Relaxed surfaces of ZnBe2Te3 (Cc)

Miller indices refer to the conventional cell with roughly a = 7.1 Å, b = 12.4 Å, c = 7.1 Å, beta = 109.2°. A slab's termination, or an adsorbate's site, needn't be the most stable one. Unless it was free, the lattice is the bulk crystal's, which may come from another functional.

A (010) slab (8 Be, 12 Te and 4 Zn atoms), relaxed in r2SCAN:
24
Lattice="7.0993 0 0 -2.3411 6.7108 0 0 0 24.5741" pbc="T T F"
Te 5.909 0.71 7.01
Te 1.341 4.254 7.064
Zn -0.905 3.172 7.672
Be 1.474 6.538 7.676
Be 7.022 0.063 9.099
Te 2.245 0.935 9.08
Be 2.309 3.424 9.157
Te 4.618 4.312 9.364
Te 5.934 0.968 11.127
Te 1.134 4.125 11.234
Zn 3.482 0.048 11.252
Be 5.864 3.41 11.301
Zn 7.031 0.048 13.323
Be 2.315 3.41 13.273
Te 4.683 4.125 13.34
Te 2.384 0.968 13.447
Te 1.068 4.312 15.21
Be 5.859 3.424 15.417
Be 3.472 0.063 15.476
Te 5.795 0.935 15.494
Zn 2.645 3.172 16.902
Be -2.076 6.538 16.898
Te 4.891 4.254 17.511
Te 2.359 0.71 17.564

A (101) slab (20 Be, 30 Te and 10 Zn atoms), relaxed in r2SCAN with the first 12 atoms held:
60
Lattice="11.5826 0 0 0 12.3354 0 0 0 22.6918" pbc="T T F"
Te 4.394 1.011 11.243
Te 10.185 5.157 11.243
Be 5.781 3.037 11.349
Be 11.572 3.13 11.349
Zn 5.78 7.226 11.338
Be 11.576 7.194 11.342
Be 5.785 11.309 11.342
Zn 11.572 11.278 11.338
Te 10.142 1.149 11.449
Te 4.351 5.019 11.449
Te 10.052 9.128 11.351
Te 4.261 9.375 11.351
Te 10.167 1.007 6.991
Te 4.375 5.161 6.991
Te 4.187 1.204 7.122
Te 9.978 4.964 7.122
Te 4.159 9.086 7.142
Te 9.95 9.417 7.142
Be 5.429 7.158 7.733
Zn 11.123 7.198 7.694
Zn 5.332 11.305 7.694
Be 11.22 11.345 7.733
Be 11.187 3.004 7.754
Be 5.395 3.163 7.754
Be 2.91 1.04 9.217
Zn 8.737 1.049 9.21
Zn 2.945 5.119 9.21
Be 8.701 5.128 9.217
Te 7.322 7.183 9.183
Te 1.531 11.32 9.183
Te 1.389 2.982 9.328
Te 7.18 3.185 9.328
Be 8.702 9.229 9.251
Be 2.911 9.274 9.251
Te 1.472 7.296 9.39
Te 7.264 11.207 9.39
Te 1.511 7.182 13.29
Te 7.303 11.321 13.29
Be 8.684 1.023 13.441
Te 7.179 2.973 13.373
Te 1.387 3.194 13.373
Be 2.892 5.144 13.441
Be 2.9 9.209 13.447
Be 8.691 9.294 13.447
Zn 2.965 1.069 13.503
Zn 8.757 5.099 13.503
Te 7.273 7.29 13.52
Te 1.481 11.213 13.52
Be 5.392 3.103 14.946
Be 11.183 3.064 14.946
Be 5.364 7.173 14.922
Be 11.155 11.33 14.922
Zn 11.182 7.192 15.029
Zn 5.39 11.312 15.029
Te 10.052 1.03 15.487
Te 4.26 5.138 15.487
Te 4.152 9.11 15.557
Te 9.943 9.393 15.557
Te 4.295 1.181 15.787
Te 10.086 4.987 15.787

A (33-1) slab (20 Be, 30 Te and 10 Zn atoms), relaxed in r2SCAN with the first 12 atoms held:
60
Lattice="7.1183 0 0 -0.046 20.1094 0 0 0 22.6898" pbc="T T F"
Te 5.568 4.253 11.236
Be 5.599 6.727 11.326
Te 0.809 7.473 11.252
Zn 0.857 10.088 11.34
Be 0.907 0.028 11.357
Te 3.21 0.913 11.437
Be 3.269 3.379 11.355
Te 3.383 10.825 11.373
Zn 3.274 13.44 11.37
Te 5.759 14.308 11.359
Be 5.657 16.782 11.373
Te 0.829 17.671 11.454
Te 3.215 0.65 6.944
Te 0.769 17.631 7.007
Te 5.888 4.022 7.07
Te 1.136 7.62 7.148
Te 3.329 10.882 7.22
Te 5.636 14.22 7.19
Zn 3.575 3.079 7.69
Zn 6.018 6.499 7.727
Be 5.912 16.525 7.749
Be 1.103 19.884 7.716
Be 1.242 9.906 7.803
Be 3.571 13.181 7.788
Zn 4.423 0.056 9.22
Be 6.849 3.403 9.242
Te 6.733 10.963 9.189
Be 6.756 13.425 9.228
Te 1.964 14.185 9.201
Zn 1.969 16.808 9.209
Te 6.93 0.917 9.329
Be 2.068 6.754 9.251
Be 4.43 10.072 9.262
Te 4.5 17.537 9.345
Te 2.035 4.272 9.395
Te 4.378 7.61 9.387
Te 6.759 0.804 13.306
Te 4.337 17.669 13.297
Be 4.433 0.042 13.43
Te 2.199 4.158 13.424
Te 4.564 7.626 13.38
Zn 6.774 3.429 13.464
Zn 2.063 6.781 13.496
Be 4.472 10.083 13.453
Te 6.755 10.989 13.479
Be 6.773 13.453 13.477
Te 1.972 14.323 13.497
Be 2.026 16.81 13.498
Be 1.158 9.875 14.924
Be 3.502 13.148 14.891
Be 3.718 3.196 14.973
Be 5.972 6.583 14.983
Zn 5.917 16.531 14.99
Zn 1.269 19.929 15.006
Te 3.266 10.844 15.457
Te 3.58 0.894 15.577
Te 5.598 14.047 15.553
Te 5.685 4.322 15.697
Te 0.87 7.638 15.686
Te 1.094 17.462 15.676

A (22-1) slab (16 Be, 24 Te and 8 Zn atoms), relaxed in r2SCAN with the first 18 atoms held:
48
Lattice="7.1183 0 0 -1.2134 13.5706 0 0 0 26.1183" pbc="T T F"
Be 0.888 11.923 10.893
Te 0.829 9.497 11.347
Be 5.645 8.61 11.401
Be 3.322 5.296 11.925
Te 5.612 6.187 11.871
Te 3.424 2.849 12.285
Zn 0.939 1.992 12.427
Te -0.165 12.978 12.826
Zn 4.427 12.245 12.905
Te 4.378 9.647 13.214
Be 2.051 8.921 13.4
Te 2.02 6.461 13.684
Be -0.279 5.615 13.934
Be 4.477 2.303 14.443
Te 6.78 3.19 14.389
Te 3.231 13.45 14.913
Be 0.941 12.559 14.966
Te 1.044 10.112 15.327
Te 0.858 8.678 6.903
Te 5.544 5.498 7.493
Be 6.042 7.841 7.797
Te 3.304 2.163 8.208
Be 3.58 4.542 8.413
Te -0.165 12.435 8.737
Be 1.248 1.222 8.96
Zn 1.973 8.417 9.139
Te 4.567 9.181 9.261
Be 4.877 11.555 9.4
Zn -0.331 5.043 9.734
Te 2.183 5.806 9.836
Te 6.757 2.439 10.194
Be 4.443 1.662 10.299
Te 3.212 12.784 10.653
Zn 5.628 9.323 15.508
Te 5.768 6.702 15.871
Zn 3.216 6.014 15.99
Te 3.211 3.361 16.264
Be 0.853 2.675 16.454
Te 0.727 0.146 16.655
Be 2.431 9.293 17.075
Be 4.316 12.751 17.051
Be 0.163 5.993 17.538
Te 4.453 10.406 17.608
Zn 4.909 2.685 18.077
Te 2.134 7.171 18.115
Zn 2.578 0.118 18.282
Te 0.05 3.797 18.496
Te 4.824 0.328 19.212
